Relaxed surfaces of NiPd3S4 (P42/m)

Miller indices refer to the conventional cell with roughly a = 6.4 Å, c = 6.6 Å. A slab's termination, or an adsorbate's site, needn't be the most stable one. Unless it was free, the lattice is the bulk crystal's, which may come from another functional.

A (101) slab with C added as an adsorbate (1 C, 4 Ni, 12 Pd and 16 S atoms), relaxed in r2SCAN with the first 19 atoms held:
33
Lattice="6.3985 0 0 0 9.1521 0 0 0 23.0508" pbc="T T F"
Pd 4.774 6.682 6.149
S 5.14 8.94 6.144
S 4.392 4.395 6.193
Pd 3.448 1.076 7.073
Pd 6.327 3.602 7.149
S 1.135 7.37 7.711
S 2.056 2.826 7.815
Ni 0.021 0.097 7.917
Ni 3.171 4.686 8.017
S 5.261 1.897 8.162
S 4.306 6.497 8.313
Pd 2.88 8.178 9.055
Pd 0.011 5.894 9.19
S 1.127 0.364 9.787
S 2.058 4.939 9.879
Pd 1.683 2.64 10.117
Pd 4.715 2.244 10.434
S 4.341 9.097 10.672
S 5.271 4.52 10.764
Pd 6.377 8.132 11.356
Pd 3.523 5.856 11.479
S 2.063 7.489 12.219
S 1.137 2.959 12.358
Ni 3.111 0.193 12.548
Ni 0.019 4.808 12.595
S 4.314 2.007 12.773
S 5.259 6.665 12.835
Pd 0.181 1.146 13.42
Pd 2.978 3.826 13.394
C 1.955 0.457 13.947
S 1.343 5.171 14.295
Pd 1.691 7.367 14.474
S 1.65 0.402 15.562

A (101) slab (4 Ni, 12 Pd and 16 S atoms), relaxed in r2SCAN with the first 19 atoms held:
32
Lattice="6.3985 0 0 0 9.1521 0 0 0 23.0508" pbc="T T F"
Pd 4.774 6.682 6.149
S 5.14 8.94 6.144
S 4.392 4.395 6.193
Pd 3.448 1.076 7.073
Pd 6.327 3.602 7.149
S 1.135 7.37 7.711
S 2.056 2.826 7.815
Ni 0.021 0.097 7.917
Ni 3.171 4.686 8.017
S 5.261 1.897 8.162
S 4.306 6.497 8.313
Pd 2.88 8.178 9.055
Pd 0.011 5.894 9.19
S 1.127 0.364 9.787
S 2.058 4.939 9.879
Pd 1.683 2.64 10.117
Pd 4.715 2.244 10.434
S 4.341 9.097 10.672
S 5.271 4.52 10.764
Pd 6.389 8.142 11.359
Pd 3.518 5.859 11.493
S 2.092 7.537 12.238
S 1.139 2.987 12.388
Ni 3.228 0.196 12.534
Ni 6.381 4.788 12.633
S 4.344 2.056 12.734
S 5.263 6.666 12.837
Pd 0.075 1.28 13.396
Pd 2.954 3.808 13.474
S 2.009 0.492 14.357
S 1.265 5.098 14.405
Pd 1.631 7.355 14.404
